Relaxed structures: P63/mmc Ti(0001) on Pm-3m Ti3AlC(111)

4 cells of Ti(0001) on 1 of Ti3AlC(111), with [2-1-10] along [10-1]; the film is strained by +0.5% and +0.5% in the plane and −0.2% along its normal. The learned potential PET-MAD placed the film on the substrate, for up to three pairs of terminations. DFT then relaxed up to 6 Å on each side of the interface, with the rest of the substrate held and the rest of the film rigid, and the same atoms of each slab alone.

The interface (Al5C5Ti35), relaxed in r2SCAN+rVV10:
45
Lattice="5.8873 0 0 -2.9437 5.0986 0 0 0 34.56" pbc="T T F"
Al 2.949 1.703 6.674
Ti 0.002 1.733 6.833
Ti -1.44 4.237 6.836
Ti 1.448 4.236 6.83
C 0 0.001 7.948
Al 0.004 3.404 9.13
Ti 1.475 0.854 9.156
Ti 4.415 0.854 9.159
Ti 2.947 3.397 9.158
C 2.943 1.699 10.346
Al 0 0 11.53
Ti 2.944 0 11.53
Ti -1.472 2.549 11.53
Ti 1.472 2.549 11.53
C 0 3.399 12.736
Ti -0.001 1.702 13.942
Al 2.943 1.699 13.935
Ti -1.47 4.247 13.941
Ti 1.469 4.247 13.942
C 5.886 0 15.132
Ti 1.463 0.844 16.348
Ti 4.424 0.844 16.35
Al 0 3.398 16.335
Ti 2.944 3.408 16.348
C 2.943 1.699 17.536
Ti -1.472 2.55 18.753
Ti 1.468 2.55 18.751
Ti -0.003 5.097 18.753
Ti -2.943 5.097 18.916
Ti -0.001 3.397 21.047
Ti 1.485 0.854 21.098
Ti 4.405 0.853 21.1
Ti 2.945 3.382 21.098
Ti 1.473 2.546 23.387
Ti 4.417 2.546 23.387
Ti 0.001 5.095 23.387
Ti 2.945 5.095 23.387
Ti 1.473 0.845 25.74
Ti 4.417 0.845 25.74
Ti 0.002 3.395 25.74
Ti 2.945 3.395 25.74
Ti 1.464 2.547 27.905
Ti 4.407 2.547 27.905
Ti -0.008 5.097 27.905
Ti 2.935 5.097 27.905

The strained slab of P63/mmc Ti(0001) alone (Ti20), relaxed in r2SCAN+rVV10:
20
Lattice="5.8873 0 0 -2.9437 5.0986 0 0 0 22.4" pbc="T T F"
Ti 1.476 2.538 6.702
Ti 4.419 2.539 6.7
Ti 0.003 5.09 6.702
Ti 2.948 5.088 6.708
Ti 1.461 0.848 8.846
Ti 4.405 0.847 8.845
Ti -0.01 3.397 8.842
Ti 2.934 3.396 8.845
Ti 1.466 2.543 11.201
Ti 4.41 2.543 11.201
Ti -0.006 5.092 11.201
Ti 2.938 5.092 11.201
Ti 1.466 0.843 13.554
Ti 4.41 0.843 13.554
Ti -0.006 3.392 13.554
Ti 2.938 3.392 13.554
Ti 1.456 2.545 15.719
Ti 4.4 2.545 15.719
Ti -0.015 5.094 15.719
Ti 2.928 5.094 15.719

The interface (Al5C5Ti35), relaxed in r2SCAN+rVV10:
45
Lattice="5.8873 0 0 -2.9437 5.0986 0 0 0 35.84" pbc="T T F"
C 0.002 0 6.892
Ti 1.448 0.835 7.882
Ti 4.443 0.836 7.885
Ti 2.946 3.427 7.881
Al 0.004 3.4 8.034
C 2.944 1.7 9.106
Al 0.001 0.003 10.343
Ti 2.948 0.003 10.339
Ti -1.472 2.548 10.337
Ti 1.476 2.55 10.341
C 0 3.399 11.537
Ti 0 1.7 12.726
Al 2.944 1.7 12.726
Ti -1.472 4.249 12.726
Ti 1.472 4.249 12.726
C 0.001 0 13.928
Ti 1.471 0.847 15.126
Ti 4.419 0.847 15.127
Al 0.001 3.397 15.138
Ti 2.945 3.401 15.125
C 2.944 1.698 16.329
Al 2.943 5.097 17.506
Ti -1.456 2.557 17.553
Ti 1.456 2.557 17.551
Ti 0 5.078 17.553
Ti 1.458 0.836 19.834
Ti 4.431 0.837 19.834
Ti 2.945 3.413 19.833
Ti 0.002 3.395 19.919
Ti 2.939 5.096 22.119
Ti 2.939 0.008 22.159
Ti 1.479 2.54 22.159
Ti 4.402 2.541 22.159
Ti 1.467 0.846 24.433
Ti 4.411 0.846 24.433
Ti -0.005 3.396 24.433
Ti 2.939 3.396 24.433
Ti 1.468 2.546 26.786
Ti 4.412 2.546 26.786
Ti -0.004 5.095 26.786
Ti 2.94 5.095 26.786
Ti 1.461 0.839 28.951
Ti 4.404 0.839 28.951
Ti -0.011 3.388 28.951
Ti 2.933 3.388 28.951
